Relaxed structures from a DFT study of an adlayer of NO on Ir(211)

They can include metastable forms and reference structures, such as a clean host or a free molecule. Learned potentials proposed many of the starting structures, and made any amorphous part.

A slab (Ir72N12O12), relaxed in rev-vdW-DF2 with the first 36 atoms held:
96
Lattice="10.5678 0 0 -2.1136 10.3543 0 0 0 25" pbc="T T F"
Ir 9.511 0.863 6
Ir 7.397 2.589 6
Ir 5.284 4.314 6
Ir 3.17 6.04 6
Ir 1.057 7.766 6
Ir -1.057 9.492 6
Ir 3.523 0 6.788
Ir 1.409 1.726 6.788
Ir -0.705 3.451 6.788
Ir 7.75 5.177 6.788
Ir 5.636 6.903 6.788
Ir 3.523 8.629 6.788
Ir 5.988 0.863 7.575
Ir 3.875 2.589 7.575
Ir 1.761 4.314 7.575
Ir -0.352 6.04 7.575
Ir 8.102 7.766 7.575
Ir 5.988 9.492 7.575
Ir 0 0 8.363
Ir 8.454 1.726 8.363
Ir 6.341 3.451 8.363
Ir 4.227 5.177 8.363
Ir 2.114 6.903 8.363
Ir 0 8.629 8.363
Ir 2.466 0.863 9.151
Ir 0.352 2.589 9.151
Ir 8.806 4.314 9.151
Ir 6.693 6.04 9.151
Ir 4.579 7.766 9.151
Ir 2.466 9.492 9.151
Ir 7.045 0 9.938
Ir 4.932 1.726 9.938
Ir 2.818 3.451 9.938
Ir 0.705 5.177 9.938
Ir -1.409 6.903 9.938
Ir 7.045 8.629 9.938
Ir 9.503 0.853 10.677
Ir 7.391 2.581 10.678
Ir 5.275 4.304 10.677
Ir 3.164 6.032 10.678
Ir 1.048 7.755 10.677
Ir -1.063 9.484 10.678
Ir 1.403 1.718 11.524
Ir 9.857 3.444 11.524
Ir 7.744 5.17 11.524
Ir 5.63 6.895 11.524
Ir 3.516 8.621 11.524
Ir 1.403 10.347 11.523
Ir 5.982 0.855 12.308
Ir 3.866 2.578 12.3
Ir 1.755 4.307 12.308
Ir -0.361 6.029 12.301
Ir 8.096 7.758 12.308
Ir 5.979 9.481 12.3
Ir 8.444 1.712 12.999
Ir 6.329 3.438 12.999
Ir 4.216 5.162 12.999
Ir 2.102 6.89 12.999
Ir -0.011 8.614 12.999
Ir 8.442 10.341 12.999
Ir 2.42 0.807 13.951
Ir 0.302 2.527 13.96
Ir 8.763 4.26 13.952
Ir 6.643 5.978 13.96
Ir 4.534 7.71 13.951
Ir 2.416 9.43 13.961
Ir 7.174 0.153 14.705
Ir 5.056 1.882 14.705
Ir 2.946 3.603 14.705
Ir 0.83 5.335 14.705
Ir -1.28 7.057 14.706
Ir 7.168 8.785 14.706
N 2.188 0.524 15.697
N -0.007 2.151 15.674
N 8.54 3.988 15.701
N 6.333 5.597 15.673
N 4.306 7.428 15.698
N 2.113 9.059 15.677
N 6.394 1.361 16.024
N 2.158 4.798 16.031
N 8.494 8.247 16.032
N 4.11 2.875 16.098
N -0.103 6.345 16.095
N 6.226 9.784 16.097
O -0.226 1.883 16.789
O 6.111 5.323 16.786
O 1.903 8.801 16.796
O 2.072 0.384 16.851
O 8.44 3.865 16.858
O 4.196 7.291 16.852
O 6.631 1.651 17.16
O 2.386 5.075 17.171
O 8.717 8.521 17.175
O 4.195 2.978 17.286
O -0.006 6.463 17.28
O 6.313 9.892 17.284

A slab (Ir72N14O14), relaxed in rev-vdW-DF2 with the first 36 atoms held:
100
Lattice="10.5678 0 0 -2.1136 10.3543 0 0 0 25" pbc="T T F"
Ir 9.511 0.863 6
Ir 7.397 2.589 6
Ir 5.284 4.314 6
Ir 3.17 6.04 6
Ir 1.057 7.766 6
Ir -1.057 9.492 6
Ir 3.523 0 6.788
Ir 1.409 1.726 6.788
Ir -0.705 3.451 6.788
Ir 7.75 5.177 6.788
Ir 5.636 6.903 6.788
Ir 3.523 8.629 6.788
Ir 5.988 0.863 7.575
Ir 3.875 2.589 7.575
Ir 1.761 4.314 7.575
Ir -0.352 6.04 7.575
Ir 8.102 7.766 7.575
Ir 5.988 9.492 7.575
Ir 0 0 8.363
Ir 8.454 1.726 8.363
Ir 6.341 3.451 8.363
Ir 4.227 5.177 8.363
Ir 2.114 6.903 8.363
Ir 0 8.629 8.363
Ir 2.466 0.863 9.151
Ir 0.352 2.589 9.151
Ir 8.806 4.314 9.151
Ir 6.693 6.04 9.151
Ir 4.579 7.766 9.151
Ir 2.466 9.492 9.151
Ir 7.045 0 9.938
Ir 4.932 1.726 9.938
Ir 2.818 3.451 9.938
Ir 0.705 5.177 9.938
Ir -1.409 6.903 9.938
Ir 7.045 8.629 9.938
Ir 9.505 0.85 10.731
Ir 7.394 2.576 10.72
Ir 5.285 4.306 10.716
Ir 3.162 6.04 10.716
Ir 1.045 7.759 10.719
Ir -1.068 9.483 10.731
Ir 7.756 5.179 11.447
Ir 5.632 6.897 11.437
Ir 3.523 8.635 11.447
Ir 1.405 1.72 11.47
Ir 9.852 3.423 11.489
Ir 1.383 10.338 11.489
Ir 5.975 0.868 12.262
Ir 3.877 2.598 12.3
Ir 1.77 4.318 12.299
Ir -0.345 6.028 12.262
Ir 8.079 7.756 12.322
Ir 5.983 9.467 12.322
Ir 6.356 3.431 13.099
Ir 2.09 6.913 13.099
Ir 8.442 10.34 13.13
Ir 4.179 5.118 13.154
Ir 8.439 1.692 13.25
Ir -0.031 8.607 13.251
Ir 8.834 4.299 13.836
Ir 6.658 6.002 13.809
Ir 4.549 7.723 13.809
Ir 2.446 9.515 13.835
Ir 2.468 0.865 13.883
Ir 0.354 2.591 13.882
Ir 5.002 1.853 14.726
Ir 2.81 3.44 14.687
Ir 0.816 5.271 14.726
Ir 7.018 8.595 14.676
Ir 9.021 6.799 14.819
Ir 4.858 10.198 14.82
N 7.141 4.323 14.941
N 4.892 5.992 14.919
N 2.808 7.861 14.942
N 0.725 0.888 14.977
N 8.169 1.355 15.139
N -0.308 8.277 15.14
N 3.766 0.347 15.441
N -0.411 3.758 15.441
O 7.001 4.169 16.14
O 4.704 5.762 16.096
O 2.684 7.693 16.14
O 0.534 0.656 16.153
O 8.492 1.76 16.214
O 0.02 8.678 16.215
N 5.463 2.294 16.407
N 1.156 5.811 16.406
N 7.181 8.795 16.429
N 2.781 3.406 16.462
O 3.624 0.141 16.627
O -0.584 3.577 16.627
N 8.775 6.392 16.56
N 4.507 9.872 16.559
O 5.488 2.311 17.57
O 2.78 3.404 17.627
O 1.168 5.839 17.57
O 7.316 8.963 17.577
O 8.728 6.411 17.719
O 4.524 9.814 17.718

A slab (Ir72N14O14), relaxed in rev-vdW-DF2 with the first 36 atoms held:
100
Lattice="10.5678 0 0 -2.1136 10.3543 0 0 0 25" pbc="T T F"
Ir 9.511 0.863 6
Ir 7.397 2.589 6
Ir 5.284 4.314 6
Ir 3.17 6.04 6
Ir 1.057 7.766 6
Ir -1.057 9.492 6
Ir 3.523 0 6.788
Ir 1.409 1.726 6.788
Ir -0.705 3.451 6.788
Ir 7.75 5.177 6.788
Ir 5.636 6.903 6.788
Ir 3.523 8.629 6.788
Ir 5.988 0.863 7.575
Ir 3.875 2.589 7.575
Ir 1.761 4.314 7.575
Ir -0.352 6.04 7.575
Ir 8.102 7.766 7.575
Ir 5.988 9.492 7.575
Ir 0 0 8.363
Ir 8.454 1.726 8.363
Ir 6.341 3.451 8.363
Ir 4.227 5.177 8.363
Ir 2.114 6.903 8.363
Ir 0 8.629 8.363
Ir 2.466 0.863 9.151
Ir 0.352 2.589 9.151
Ir 8.806 4.314 9.151
Ir 6.693 6.04 9.151
Ir 4.579 7.766 9.151
Ir 2.466 9.492 9.151
Ir 7.045 0 9.938
Ir 4.932 1.726 9.938
Ir 2.818 3.451 9.938
Ir 0.705 5.177 9.938
Ir -1.409 6.903 9.938
Ir 7.045 8.629 9.938
Ir 9.499 0.86 10.686
Ir 7.384 2.573 10.71
Ir 5.286 4.302 10.7
Ir 3.153 6.043 10.709
Ir 1.044 7.753 10.721
Ir -1.055 9.465 10.688
Ir 1.4 1.72 11.447
Ir -0.69 3.445 11.443
Ir 7.733 5.156 11.504
Ir 5.628 6.895 11.502
Ir 3.505 8.612 11.509
Ir 1.404 10.338 11.524
Ir 5.99 0.857 12.296
Ir 3.876 2.61 12.28
Ir 1.766 4.317 12.328
Ir -0.352 6.042 12.302
Ir 8.089 7.747 12.302
Ir 5.964 9.468 12.321
Ir 4.233 5.192 12.998
Ir 8.438 10.309 12.964
Ir 8.445 1.676 13.105
Ir 6.349 3.482 13.174
Ir 2.149 6.931 13.161
Ir 0.016 8.687 13.155
Ir 8.847 4.254 13.743
Ir 2.421 0.902 13.802
Ir 0.327 2.476 13.879
Ir 6.686 6.02 13.971
Ir 4.609 7.745 14.011
Ir 2.45 9.531 13.994
Ir 7.111 0.029 14.632
Ir 7.115 8.787 14.636
Ir 2.931 3.609 14.65
Ir 4.82 1.729 14.812
Ir 0.614 4.975 14.822
Ir 9.13 6.753 14.812
N 9.141 2.6 14.947
N 1.791 6.52 15.031
N -0.364 8.377 15.036
N 6.193 3.076 15.07
N 1.28 1.387 15.331
N 6.449 5.792 15.752
N 4.433 7.54 15.793
N 2.261 9.289 15.782
O 9.007 2.323 16.123
O 6.702 3.43 16.1
O 2.088 6.943 16.126
O -0.137 8.962 16.065
N 3.365 4.189 16.265
N 7.173 0.287 16.395
N 7.48 9.065 16.35
O 1.093 1.204 16.495
N 0.423 4.468 16.533
N 4.572 1.613 16.629
N 9.039 6.583 16.636
O 6.556 5.958 16.903
O 4.591 7.682 16.943
O 2.393 9.492 16.922
O 3.715 4.701 17.26
O 7.272 0.427 17.549
O 7.705 9.328 17.467
O 0.451 4.024 17.606
O 4.713 2.042 17.706
O -1.076 6.797 17.693

A slab (Ir72N14O14), relaxed in rev-vdW-DF2 with the first 36 atoms held:
100
Lattice="10.5678 0 0 -2.1136 10.3543 0 0 0 25" pbc="T T F"
Ir 9.511 0.863 6
Ir 7.397 2.589 6
Ir 5.284 4.314 6
Ir 3.17 6.04 6
Ir 1.057 7.766 6
Ir -1.057 9.492 6
Ir 3.523 0 6.788
Ir 1.409 1.726 6.788
Ir -0.705 3.451 6.788
Ir 7.75 5.177 6.788
Ir 5.636 6.903 6.788
Ir 3.523 8.629 6.788
Ir 5.988 0.863 7.575
Ir 3.875 2.589 7.575
Ir 1.761 4.314 7.575
Ir -0.352 6.04 7.575
Ir 8.102 7.766 7.575
Ir 5.988 9.492 7.575
Ir 0 0 8.363
Ir 8.454 1.726 8.363
Ir 6.341 3.451 8.363
Ir 4.227 5.177 8.363
Ir 2.114 6.903 8.363
Ir 0 8.629 8.363
Ir 2.466 0.863 9.151
Ir 0.352 2.589 9.151
Ir 8.806 4.314 9.151
Ir 6.693 6.04 9.151
Ir 4.579 7.766 9.151
Ir 2.466 9.492 9.151
Ir 7.045 0 9.938
Ir 4.932 1.726 9.938
Ir 2.818 3.451 9.938
Ir 0.705 5.177 9.938
Ir -1.409 6.903 9.938
Ir 7.045 8.629 9.938
Ir 9.505 0.852 10.73
Ir 7.395 2.576 10.723
Ir 5.288 4.304 10.72
Ir 3.164 6.038 10.712
Ir 1.044 7.757 10.717
Ir -1.064 9.484 10.726
Ir 5.638 6.894 11.433
Ir 3.532 8.631 11.425
Ir 1.411 1.706 11.487
Ir 9.854 3.425 11.489
Ir 7.756 5.173 11.451
Ir 1.382 10.346 11.491
Ir 5.975 0.863 12.271
Ir 3.878 2.607 12.285
Ir 1.773 4.31 12.294
Ir -0.347 6.027 12.264
Ir 8.087 7.754 12.329
Ir 5.984 9.463 12.321
Ir 6.333 3.406 13.131
Ir 4.186 5.119 13.149
Ir 2.091 6.894 13.101
Ir 8.438 10.334 13.129
Ir 8.434 1.689 13.243
Ir -0.01 8.618 13.233
Ir 2.485 9.464 13.739
Ir 8.824 4.305 13.846
Ir 6.667 5.995 13.809
Ir 4.553 7.71 13.801
Ir 2.489 0.854 13.925
Ir 0.345 2.609 13.882
Ir 2.806 3.484 14.669
Ir 0.788 5.273 14.725
Ir 7.008 8.593 14.675
Ir 4.934 1.781 14.784
Ir 9.028 6.834 14.839
Ir 4.829 10.191 14.825
N 0.657 0.879 14.931
N 7.12 4.305 14.943
N 4.906 6.005 14.922
N 2.795 7.858 14.927
N 8.138 1.357 15.129
N -0.249 8.281 15.122
N -0.417 3.751 15.456
N 3.484 0.707 15.664
O 0.458 0.632 16.105
O 6.98 4.165 16.145
O 4.721 5.784 16.1
O 2.686 7.694 16.129
O 8.431 1.787 16.202
O 0.182 8.665 16.169
N 5.527 2.307 16.428
N 2.842 3.543 16.445
N 1.116 5.836 16.401
N 7.137 8.802 16.43
N 4.452 9.853 16.546
O -0.58 3.554 16.641
N 8.744 6.418 16.566
O 3.204 0.544 16.811
O 5.434 2.305 17.592
O 2.857 3.625 17.608
O 1.08 5.894 17.564
O 7.239 8.983 17.58
O 8.584 6.371 17.712
O 4.314 9.778 17.695

A slab (Ir72N14O14), relaxed in rev-vdW-DF2 with the first 36 atoms held:
100
Lattice="10.5678 0 0 -2.1136 10.3543 0 0 0 25" pbc="T T F"
Ir 9.511 0.863 6
Ir 7.397 2.589 6
Ir 5.284 4.314 6
Ir 3.17 6.04 6
Ir 1.057 7.766 6
Ir -1.057 9.492 6
Ir 3.523 0 6.788
Ir 1.409 1.726 6.788
Ir -0.705 3.451 6.788
Ir 7.75 5.177 6.788
Ir 5.636 6.903 6.788
Ir 3.523 8.629 6.788
Ir 5.988 0.863 7.575
Ir 3.875 2.589 7.575
Ir 1.761 4.314 7.575
Ir -0.352 6.04 7.575
Ir 8.102 7.766 7.575
Ir 5.988 9.492 7.575
Ir 0 0 8.363
Ir 8.454 1.726 8.363
Ir 6.341 3.451 8.363
Ir 4.227 5.177 8.363
Ir 2.114 6.903 8.363
Ir 0 8.629 8.363
Ir 2.466 0.863 9.151
Ir 0.352 2.589 9.151
Ir 8.806 4.314 9.151
Ir 6.693 6.04 9.151
Ir 4.579 7.766 9.151
Ir 2.466 9.492 9.151
Ir 7.045 0 9.938
Ir 4.932 1.726 9.938
Ir 2.818 3.451 9.938
Ir 0.705 5.177 9.938
Ir -1.409 6.903 9.938
Ir 7.045 8.629 9.938
Ir 9.503 0.854 10.722
Ir 7.39 2.579 10.722
Ir 5.273 4.309 10.73
Ir 3.159 6.03 10.729
Ir 1.049 7.753 10.728
Ir -1.06 9.48 10.73
Ir 1.412 1.726 11.435
Ir 7.749 5.18 11.434
Ir 9.844 3.428 11.461
Ir 5.616 6.886 11.493
Ir 3.522 8.628 11.472
Ir 1.396 10.331 11.493
Ir 5.98 0.871 12.272
Ir 3.872 2.579 12.267
Ir 1.749 4.323 12.302
Ir -0.341 6.03 12.302
Ir 8.093 7.761 12.267
Ir 5.998 9.485 12.272
Ir 6.338 3.448 13.095
Ir 2.104 6.891 13.14
Ir 8.451 10.351 13.095
Ir 8.426 1.691 13.271
Ir 4.201 5.142 13.254
Ir -0.03 8.596 13.255
Ir 0.347 2.563 13.745
Ir 8.782 4.305 13.745
Ir 2.463 0.843 13.854
Ir 6.673 6.034 13.854
Ir 4.584 7.775 13.873
Ir 2.473 9.498 13.873
Ir 5.016 1.793 14.705
Ir 0.645 5.105 14.662
Ir 7.094 8.725 14.705
Ir 2.675 3.353 14.811
Ir 9.09 6.744 14.811
N 2.819 7.767 14.948
Ir 4.915 10.335 14.901
N 0.729 0.971 14.958
N 7.146 4.361 14.958
N 3.954 4.79 15.148
N -0.325 8.283 15.149
N 8.264 1.493 15.188
N 3.784 0.284 15.435
N 5.861 7.217 15.435
O 2.627 7.531 16.127
O 0.586 0.81 16.156
O 8.687 2.011 16.178
O 7.017 4.188 16.156
O 4.362 5.119 16.22
O -0.083 8.748 16.221
N 5.375 2.342 16.384
N 0.789 5.282 16.42
N 7.559 9.188 16.384
O 3.642 0.094 16.625
N 2.439 2.943 16.557
N 8.735 6.43 16.557
O 5.703 7.04 16.625
N 4.592 9.939 16.633
O 5.425 2.304 17.549
O 7.511 9.23 17.549
O 0.927 5.451 17.569
O 2.451 2.988 17.717
O 8.777 6.453 17.717
O 4.628 9.986 17.791

A slab (Ir72N15O15), relaxed in rev-vdW-DF2 with the first 36 atoms held:
102
Lattice="10.5678 0 0 -2.1136 10.3543 0 0 0 25" pbc="T T F"
Ir 9.511 0.863 6
Ir 7.397 2.589 6
Ir 5.284 4.314 6
Ir 3.17 6.04 6
Ir 1.057 7.766 6
Ir -1.057 9.492 6
Ir 3.523 0 6.788
Ir 1.409 1.726 6.788
Ir -0.705 3.451 6.788
Ir 7.75 5.177 6.788
Ir 5.636 6.903 6.788
Ir 3.523 8.629 6.788
Ir 5.988 0.863 7.575
Ir 3.875 2.589 7.575
Ir 1.761 4.314 7.575
Ir -0.352 6.04 7.575
Ir 8.102 7.766 7.575
Ir 5.988 9.492 7.575
Ir 0 0 8.363
Ir 8.454 1.726 8.363
Ir 6.341 3.451 8.363
Ir 4.227 5.177 8.363
Ir 2.114 6.903 8.363
Ir 0 8.629 8.363
Ir 2.466 0.863 9.151
Ir 0.352 2.589 9.151
Ir 8.806 4.314 9.151
Ir 6.693 6.04 9.151
Ir 4.579 7.766 9.151
Ir 2.466 9.492 9.151
Ir 7.045 0 9.938
Ir 4.932 1.726 9.938
Ir 2.818 3.451 9.938
Ir 0.705 5.177 9.938
Ir -1.409 6.903 9.938
Ir 7.045 8.629 9.938
Ir 9.505 0.855 10.726
Ir 7.391 2.581 10.726
Ir 5.278 4.306 10.726
Ir 3.164 6.032 10.726
Ir 1.051 7.758 10.726
Ir -1.063 9.484 10.726
Ir 1.414 1.732 11.46
Ir 9.846 3.431 11.487
Ir 7.755 5.184 11.46
Ir 5.619 6.882 11.487
Ir 3.528 8.635 11.46
Ir 1.392 10.334 11.487
Ir 5.979 0.87 12.273
Ir 3.883 2.581 12.271
Ir 1.751 4.321 12.272
Ir -0.344 6.033 12.271
Ir 8.092 7.773 12.272
Ir 5.997 9.484 12.271
Ir 0.002 0.002 13.092
Ir 6.342 3.454 13.093
Ir 2.116 6.905 13.093
Ir 8.416 1.678 13.266
Ir 4.188 5.13 13.265
Ir -0.038 8.581 13.266
Ir 2.466 0.845 13.848
Ir 8.808 4.297 13.848
Ir 4.581 7.748 13.849
Ir 0.334 2.586 13.851
Ir 6.674 6.038 13.85
Ir 2.447 9.489 13.851
Ir 5.002 1.81 14.711
Ir 0.775 5.261 14.711
Ir 7.116 8.713 14.711
Ir 2.728 3.343 14.822
Ir 9.068 6.795 14.822
Ir 4.842 10.246 14.822
N 0.754 0.921 14.962
N 7.094 4.372 14.96
N 2.867 7.824 14.96
N 8.176 1.369 15.168
N 3.947 4.822 15.167
N -0.278 8.271 15.168
N 3.769 0.312 15.43
N -0.458 3.763 15.431
N 5.885 7.214 15.431
O 0.617 0.745 16.159
O 8.515 1.756 16.243
O 6.957 4.197 16.158
O 4.284 5.212 16.242
O 2.73 7.649 16.158
O 0.065 8.656 16.243
N 5.413 2.31 16.393
N 1.185 5.762 16.393
N 7.527 9.214 16.393
O 3.616 0.137 16.622
N 2.439 2.984 16.579
O -0.61 3.588 16.622
N 8.779 6.436 16.579
O 5.734 7.038 16.622
N 4.553 9.885 16.579
O 5.42 2.305 17.559
O 1.19 5.759 17.559
O 7.532 9.209 17.559
O 2.524 3.086 17.732
O 8.864 6.54 17.732
O 4.639 9.987 17.733

A slab (Ir72N15O15), relaxed in rev-vdW-DF2 with the first 36 atoms held:
102
Lattice="10.5678 0 0 -2.1136 10.3543 0 0 0 25" pbc="T T F"
Ir 9.511 0.863 6
Ir 7.397 2.589 6
Ir 5.284 4.314 6
Ir 3.17 6.04 6
Ir 1.057 7.766 6
Ir -1.057 9.492 6
Ir 3.523 0 6.788
Ir 1.409 1.726 6.788
Ir -0.705 3.451 6.788
Ir 7.75 5.177 6.788
Ir 5.636 6.903 6.788
Ir 3.523 8.629 6.788
Ir 5.988 0.863 7.575
Ir 3.875 2.589 7.575
Ir 1.761 4.314 7.575
Ir -0.352 6.04 7.575
Ir 8.102 7.766 7.575
Ir 5.988 9.492 7.575
Ir 0 0 8.363
Ir 8.454 1.726 8.363
Ir 6.341 3.451 8.363
Ir 4.227 5.177 8.363
Ir 2.114 6.903 8.363
Ir 0 8.629 8.363
Ir 2.466 0.863 9.151
Ir 0.352 2.589 9.151
Ir 8.806 4.314 9.151
Ir 6.693 6.04 9.151
Ir 4.579 7.766 9.151
Ir 2.466 9.492 9.151
Ir 7.045 0 9.938
Ir 4.932 1.726 9.938
Ir 2.818 3.451 9.938
Ir 0.705 5.177 9.938
Ir -1.409 6.903 9.938
Ir 7.045 8.629 9.938
Ir 9.505 0.855 10.726
Ir 7.391 2.581 10.726
Ir 5.278 4.307 10.726
Ir 3.164 6.033 10.726
Ir 1.051 7.758 10.726
Ir -1.063 9.484 10.726
Ir 1.414 1.732 11.46
Ir 9.846 3.431 11.488
Ir 7.755 5.184 11.46
Ir 5.619 6.882 11.488
Ir 3.528 8.635 11.46
Ir 1.392 10.333 11.488
Ir 5.979 0.871 12.272
Ir 3.884 2.581 12.272
Ir 1.752 4.322 12.271
Ir -0.343 6.033 12.272
Ir 8.093 7.774 12.271
Ir 5.997 9.484 12.273
Ir 0.002 0.003 13.093
Ir 6.342 3.454 13.093
Ir 2.115 6.906 13.093
Ir 8.416 1.679 13.266
Ir 4.188 5.13 13.267
Ir -0.039 8.582 13.268
Ir 0.335 2.587 13.848
Ir 6.676 6.038 13.848
Ir 2.448 9.49 13.848
Ir 2.467 0.845 13.851
Ir 8.808 4.297 13.851
Ir 4.581 7.748 13.851
Ir 5.001 1.814 14.712
Ir 0.774 5.266 14.711
Ir 7.114 8.717 14.712
Ir 2.73 3.342 14.823
Ir 9.071 6.794 14.822
Ir 4.843 10.246 14.822
N 0.752 0.924 14.961
N 7.093 4.375 14.961
N 2.867 7.827 14.961
N 8.162 1.381 15.168
N 3.934 4.833 15.169
N -0.294 8.285 15.171
N 3.778 0.306 15.429
N -0.449 3.758 15.429
N 5.893 7.208 15.429
O 0.608 0.753 16.158
O 8.477 1.789 16.242
O 6.949 4.204 16.158
O 4.249 5.242 16.244
O 2.723 7.657 16.159
O 0.018 8.696 16.245
N 5.41 2.312 16.394
N 1.185 5.765 16.392
N 7.524 9.214 16.394
O 3.637 0.122 16.621
N 2.437 2.985 16.58
O -0.591 3.575 16.62
N 8.776 6.436 16.579
O 5.752 7.024 16.621
N 4.551 9.887 16.578
O 5.403 2.321 17.56
O 1.185 5.77 17.558
O 7.526 9.214 17.56
O 2.527 3.088 17.733
O 8.868 6.543 17.732
O 4.636 9.987 17.732

A slab (Ir72N15O15), relaxed in rev-vdW-DF2 with the first 36 atoms held:
102
Lattice="10.5678 0 0 -2.1136 10.3543 0 0 0 25" pbc="T T F"
Ir 9.511 0.863 6
Ir 7.397 2.589 6
Ir 5.284 4.314 6
Ir 3.17 6.04 6
Ir 1.057 7.766 6
Ir -1.057 9.492 6
Ir 3.523 0 6.788
Ir 1.409 1.726 6.788
Ir -0.705 3.451 6.788
Ir 7.75 5.177 6.788
Ir 5.636 6.903 6.788
Ir 3.523 8.629 6.788
Ir 5.988 0.863 7.575
Ir 3.875 2.589 7.575
Ir 1.761 4.314 7.575
Ir -0.352 6.04 7.575
Ir 8.102 7.766 7.575
Ir 5.988 9.492 7.575
Ir 0 0 8.363
Ir 8.454 1.726 8.363
Ir 6.341 3.451 8.363
Ir 4.227 5.177 8.363
Ir 2.114 6.903 8.363
Ir 0 8.629 8.363
Ir 2.466 0.863 9.151
Ir 0.352 2.589 9.151
Ir 8.806 4.314 9.151
Ir 6.693 6.04 9.151
Ir 4.579 7.766 9.151
Ir 2.466 9.492 9.151
Ir 7.045 0 9.938
Ir 4.932 1.726 9.938
Ir 2.818 3.451 9.938
Ir 0.705 5.177 9.938
Ir -1.409 6.903 9.938
Ir 7.045 8.629 9.938
Ir 9.504 0.856 10.686
Ir 7.379 2.574 10.715
Ir 5.283 4.297 10.698
Ir 3.169 6.059 10.687
Ir 1.034 7.742 10.732
Ir -1.063 9.473 10.725
Ir 1.434 1.708 11.44
Ir 9.842 3.471 11.442
Ir 7.733 5.159 11.502
Ir 5.628 6.892 11.5
Ir 3.496 8.609 11.507
Ir 1.393 10.336 11.502
Ir 5.997 0.85 12.289
Ir 3.863 2.585 12.307
Ir 1.788 4.334 12.284
Ir -0.369 6.026 12.311
Ir 8.083 7.765 12.301
Ir 5.955 9.455 12.308
Ir 4.221 5.18 12.979
Ir 8.446 1.667 13.108
Ir 6.365 3.488 13.123
Ir 2.15 6.926 13.138
Ir 0.019 8.689 13.146
Ir 8.409 10.324 13.121
Ir 0.356 2.595 13.658
Ir 8.811 4.243 13.938
Ir 2.388 0.918 13.97
Ir 6.652 6.02 13.966
Ir 4.575 7.727 14.006
Ir 2.47 9.501 13.971
Ir 7.085 0.026 14.626
Ir 2.919 3.57 14.618
Ir 7.063 8.653 14.627
N 9.897 1.3 14.715
Ir 4.828 1.677 14.793
Ir 0.641 4.961 14.798
Ir 9.126 6.782 14.804
N 6.067 3.107 15.016
N 1.806 6.506 15.022
N -0.32 8.326 15.045
N 1.986 0.813 15.727
N 8.663 3.748 15.69
N 6.423 5.778 15.759
N 4.397 7.517 15.796
N 2.272 9.259 15.773
O 9.791 1.152 15.92
O 6.43 3.518 16.094
O 2.132 6.937 16.105
O -0.032 8.816 16.113
N 3.378 4.141 16.232
N 7.223 0.332 16.375
N 7.31 8.851 16.38
N 4.638 1.569 16.632
N 0.601 4.676 16.616
N 9.035 6.577 16.636
O 1.892 1.13 16.846
O 8.963 3.647 16.813
O 6.558 6.008 16.899
O 4.589 7.681 16.938
O 2.471 9.486 16.902
O 3.791 4.618 17.221
O 7.37 0.582 17.506
O 7.529 9.033 17.512
O 4.816 2.014 17.695
O 0.999 4.9 17.692
O -1.126 6.833 17.701

A slab (Ir72N16O16), relaxed in rev-vdW-DF2 with the first 36 atoms held:
104
Lattice="10.5678 0 0 -2.1136 10.3543 0 0 0 25" pbc="T T F"
Ir 9.511 0.863 6
Ir 7.397 2.589 6
Ir 5.284 4.314 6
Ir 3.17 6.04 6
Ir 1.057 7.766 6
Ir -1.057 9.492 6
Ir 3.523 0 6.788
Ir 1.409 1.726 6.788
Ir -0.705 3.451 6.788
Ir 7.75 5.177 6.788
Ir 5.636 6.903 6.788
Ir 3.523 8.629 6.788
Ir 5.988 0.863 7.575
Ir 3.875 2.589 7.575
Ir 1.761 4.314 7.575
Ir -0.352 6.04 7.575
Ir 8.102 7.766 7.575
Ir 5.988 9.492 7.575
Ir 0 0 8.363
Ir 8.454 1.726 8.363
Ir 6.341 3.451 8.363
Ir 4.227 5.177 8.363
Ir 2.114 6.903 8.363
Ir 0 8.629 8.363
Ir 2.466 0.863 9.151
Ir 0.352 2.589 9.151
Ir 8.806 4.314 9.151
Ir 6.693 6.04 9.151
Ir 4.579 7.766 9.151
Ir 2.466 9.492 9.151
Ir 7.045 0 9.938
Ir 4.932 1.726 9.938
Ir 2.818 3.451 9.938
Ir 0.705 5.177 9.938
Ir -1.409 6.903 9.938
Ir 7.045 8.629 9.938
Ir 9.51 0.849 10.689
Ir 7.381 2.591 10.694
Ir 5.262 4.296 10.722
Ir 3.157 6.015 10.722
Ir 1.062 7.75 10.694
Ir -1.071 9.487 10.689
Ir 1.399 1.714 11.495
Ir 9.86 3.453 11.496
Ir 7.734 5.165 11.498
Ir 5.625 6.889 11.488
Ir 3.514 8.611 11.498
Ir 1.41 10.352 11.497
Ir 5.994 0.845 12.306
Ir 3.862 2.577 12.303
Ir 1.753 4.299 12.303
Ir -0.372 6.042 12.307
Ir 8.116 7.757 12.294
Ir 5.977 9.504 12.293
Ir 8.442 1.729 12.971
Ir 0.006 8.617 12.971
Ir 0.029 0.035 13.079
Ir 6.367 3.483 13.102
Ir 4.272 5.233 13.114
Ir 2.138 6.936 13.102
Ir 2.458 0.802 13.935
Ir 0.294 2.57 13.933
Ir 8.792 4.282 13.942
Ir 6.751 6.063 13.947
Ir 4.589 7.828 13.948
Ir 2.436 9.471 13.944
Ir 7.175 0.146 14.638
Ir -1.293 7.06 14.638
Ir 4.881 1.622 14.781
Ir 2.743 3.361 14.791
Ir 0.612 5.107 14.781
Ir 6.998 8.573 14.773
N 6.048 3.126 14.998
N 3.959 4.849 15.012
N 1.852 6.551 14.998
N 8.192 10.032 14.968
N 2.23 0.492 15.732
N 0.033 2.283 15.73
N 8.568 4.036 15.733
N 2.24 9.202 15.735
N 6.594 5.826 15.755
N 4.388 7.627 15.756
O 0.084 0.102 16.045
O 6.38 3.558 16.075
O 4.322 5.294 16.077
O 2.209 6.964 16.075
N 7.585 0.646 16.289
N -0.889 7.558 16.29
N 4.822 1.462 16.631
N 2.631 3.226 16.635
N 0.468 5.016 16.631
N 6.908 8.463 16.637
O 2.437 0.635 16.875
O 0.135 2.516 16.873
O 8.76 4.128 16.883
O 6.822 6.046 16.881
O 4.559 7.892 16.881
O 2.293 9.409 16.884
O 7.929 1.061 17.331
O -0.552 7.975 17.334
O 5.164 1.839 17.681
O 2.954 3.615 17.689
O 0.768 5.426 17.681
O 7.25 8.884 17.669
